Relaxed crystal structures

Cd3Be2O5 (I4/mmm), relaxed in r2SCAN:
{"group": "I4/mmm", "cell": {"a": 3.353, "c": 18.272}, "sites": [["Cd", "2a", 0, 0, 0], ["Cd", "4e", 0, 0, 0.3716], ["Be", "4e", 0, 0, 0.2223], ["O", "2b", 0, 0, 0.5], ["O", "4d", 0, 0.5, 0.25], ["O", "4e", 0, 0, 0.1278]]}

Cd3Be2O5 (P42/mnm), relaxed in r2SCAN:
{"group": "P4_2/mnm", "cell": {"a": 4.894, "c": 18.484}, "sites": [["Cd", "4f", 0.2666, 0.2666, 0], ["O", "4g", 0.2428, 0.7572, 0], ["Cd", "8j", 0.2192, 0.7808, 0.1196], ["O", "8j", 0.2577, 0.2577, 0.1257], ["Be", "8j", 0.3373, 0.3373, 0.2153], ["O", "8j", 0.3289, 0.6711, 0.2271]]}

Cd3Be2O5 (Cmc21), relaxed in r2SCAN:
{"group": "Cmc2_1", "cell": {"a": 15.985, "b": 5.715, "c": 5.015}, "sites": [["Cd", "4a", 0, 0.1817, 0], ["Cd", "8b", 0.1934, 0.1927, 0.988], ["Be", "8b", 0.0914, 0.6515, 0.0057], ["O", "4a", 0, 0.2045, 0.4453], ["O", "8b", 0.0958, 0.5865, 0.325], ["O", "8b", 0.1758, 0.1864, 0.4339]]}

Cd3Be2O5 (P-421m), relaxed in r2SCAN:
{"group": "P-42_1m", "cell": {"a": 4.696, "c": 38.966}, "sites": [["Cd", "4e", 0.25, 0.75, 0.0303], ["O", "4e", 0.75, 0.25, 0.9697], ["Cd", "4e", 0.7499, 0.2499, 0.9092], ["O", "4e", 0.2501, 0.7501, 0.0909], ["Cd", "4e", 0.2503, 0.7503, 0.1514], ["O", "4e", 0.7497, 0.2497, 0.8487], ["Cd", "4e", 0.7491, 0.2491, 0.7884], ["O", "4e", 0.2508, 0.7508, 0.2122], ["Cd", "4e", 0.2539, 0.7539, 0.273], ["O", "4e", 0.7476, 0.2476, 0.7283], ["Cd", "4e", 0.7322, 0.2322, 0.6692], ["O", "4e", 0.2549, 0.7549, 0.3362], ["Be", "4e", 0.334, 0.834, 0.3809], ["O", "4e", 0.8194, 0.3194, 0.6166], ["Be", "4e", 0.6719, 0.1719, 0.5851], ["O", "4e", 0.1857, 0.6857, 0.4138], ["Be", "4e", 0.3273, 0.8273, 0.4485], ["O", "4e", 0.8127, 0.3127, 0.5508], ["Be", "4e", 0.6731, 0.1731, 0.5169], ["O", "4e", 0.187, 0.687, 0.4827]]}

Cd3Be2O5 (Pca21), relaxed in r2SCAN:
{"group": "Pca2_1", "cell": {"a": 4.74, "b": 39.217, "c": 4.57}, "sites": [["Cd", "4a", 0.5, 0.0304, 0], ["O", "4a", 0.5, 0.0304, 0.5], ["Cd", "4a", -0.0001, 0.0911, 0.0006], ["O", "4a", 0.0001, 0.0912, 0.5006], ["Cd", "4a", 0.4998, 0.1519, 0.0016], ["O", "4a", 0.5002, 0.1519, 0.5016], ["Cd", "4a", -0.0007, 0.2125, 0.0025], ["O", "4a", 0.0006, 0.2129, 0.5024], ["Cd", "4a", 0.4969, 0.2739, 0.003], ["O", "4a", 0.5016, 0.273, 0.5024], ["Cd", "4a", 0.9834, 0.3326, 0.0077], ["O", "4a", -0.0004, 0.3369, 0.4966], ["Be", "4a", 0.4081, 0.3819, 0.0455], ["O", "4a", 0.4, 0.3846, 0.3991], ["Be", "4a", 0.9175, 0.4153, 0.0336], ["O", "4a", 0.9099, 0.4141, 0.4084], ["Be", "4a", 0.4169, 0.4489, 0.0336], ["O", "4a", 0.4144, 0.4496, 0.4104], ["Be", "4a", 0.9169, 0.4832, 0.0334], ["O", "4a", 0.9145, 0.4828, 0.4103]]}

Cd3Be2O5 (Cmcm), relaxed in r2SCAN:
{"group": "Cmcm", "cell": {"a": 16.032, "b": 5.868, "c": 5.142}, "sites": [["Cd", "4c", 0, 0.1574, 0.25], ["Cd", "8g", 0.1999, 0.1741, 0.25], ["Be", "8g", 0.0904, 0.6551, 0.25], ["O", "4c", 0, 0.7834, 0.25], ["O", "8g", 0.0985, 0.3961, 0.25], ["O", "8g", 0.1733, 0.8102, 0.25]]}

Cd3Be2O5 (Pm), relaxed in r2SCAN:
{"group": "Pm", "cell": {"a": 4.721, "b": 39.877, "c": 4.56, "beta": 90.11}, "sites": [["Cd", "1a", 0, 0, 0], ["Cd", "1a", 0.5, 0, 0.5], ["O", "1a", 0, 0, 0.5], ["O", "1a", 0.5, 0, 0], ["Cd", "2c", 0.5001, 0.0599, 0], ["Cd", "2c", 0, 0.0599, 0.5], ["O", "2c", 0.5, 0.0599, 0.5], ["O", "2c", 0.0001, 0.0599, 0], ["Cd", "2c", 0.0002, 0.1199, -0.0002], ["Cd", "2c", 0.5001, 0.1197, 0.5], ["O", "2c", 0.0002, 0.1199, 0.4998], ["O", "2c", 0.5003, 0.1198, 0], ["Cd", "2c", 0.5005, 0.1797, 0.0003], ["Cd", "2c", 0.0003, 0.1799, 0.4994], ["O", "2c", 0.5002, 0.1796, 0.5003], ["O", "2c", 0.0006, 0.1798, -0.0006], ["Cd", "2c", 0.0009, 0.2402, -0.0016], ["Cd", "2c", 0.5002, 0.2388, 0.5014], ["O", "2c", -0.0001, 0.2399, 0.4982], ["O", "2c", 0.5011, 0.2397, 0.0013], ["Cd", "2c", 0.5011, 0.2993, 0.0065], ["Cd", "2c", 0.0007, 0.3009, 0.4959], ["O", "2c", 0.4979, 0.2987, 0.5041], ["O", "2c", 1.003, 0.2991, -0.0061], ["Cd", "2c", 0.5063, 0.354, 0.5375], ["Be", "2c", 0.8905, 0.3697, 0.0959], ["O", "2c", 0.9739, 0.362, 0.4204], ["O", "2c", 0.5739, 0.3638, 1.0112], ["Be", "2c", 0.3965, 0.3995, 0.0683], ["Be", "2c", 0.067, 0.3991, 0.5562], ["O", "2c", 0.3802, 0.4041, 0.4253], ["O", "2c", 0.0657, 0.3982, 0.9302], ["Be", "2c", 0.895, 0.4331, 0.0557], ["Be", "2c", 0.5615, 0.4338, 0.557], ["O", "2c", 0.8902, 0.4325, 0.4312], ["O", "2c", 0.5658, 0.4327, 0.9314], ["Be", "2c", 0.3976, 0.4665, 0.0574], ["Be", "2c", 0.0638, 0.4664, 0.5537], ["O", "2c", 0.3945, 0.4673, 0.4323], ["O", "2c", 0.065, 0.4662, 0.9321], ["Be", "1b", 0.8967, 0.5, 0.0556], ["Be", "1b", 0.5628, 0.5, 0.5556], ["O", "1b", 0.8951, 0.5, 0.4319], ["O", "1b", 0.5655, 0.5, 0.9325]]}

Cd3Be2O5 (P21/c), relaxed in r2SCAN:
{"group": "P2_1/c", "cell": {"a": 38.786, "b": 4.737, "c": 4.657, "beta": 90.5}, "sites": [["Cd", "4e", 0.0304, 0, 0.2522], ["Cd", "4e", 0.0912, 0.5001, 0.2567], ["Cd", "4e", 0.152, 0.0002, 0.2612], ["Cd", "4e", 0.2126, 0.5007, 0.2658], ["Cd", "4e", 0.274, 0.0032, 0.271], ["Cd", "4e", 0.3329, 0.5164, 0.2816], ["Be", "4e", 0.3819, 0.0899, 0.3197], ["Be", "4e", 0.4141, 0.5848, 0.3168], ["Be", "4e", 0.4498, 0.0859, 0.1672], ["Be", "4e", 0.482, 0.5856, 0.1706], ["O", "4e", 0.0304, 0.5, 0.2522], ["O", "4e", 0.0912, 0.0001, 0.2567], ["O", "4e", 0.152, 0.5002, 0.2612], ["O", "4e", 0.213, 0.0006, 0.2658], ["O", "4e", 0.2731, 0.5015, 0.27], ["O", "4e", 0.3367, 0.5014, 0.7684], ["O", "4e", 0.3851, 0.1059, 0.6672], ["O", "4e", 0.4125, 0.6006, 0.6797], ["O", "4e", 0.4507, 0.0969, 0.8062], ["O", "4e", 0.4814, 0.5964, 0.8069]]}
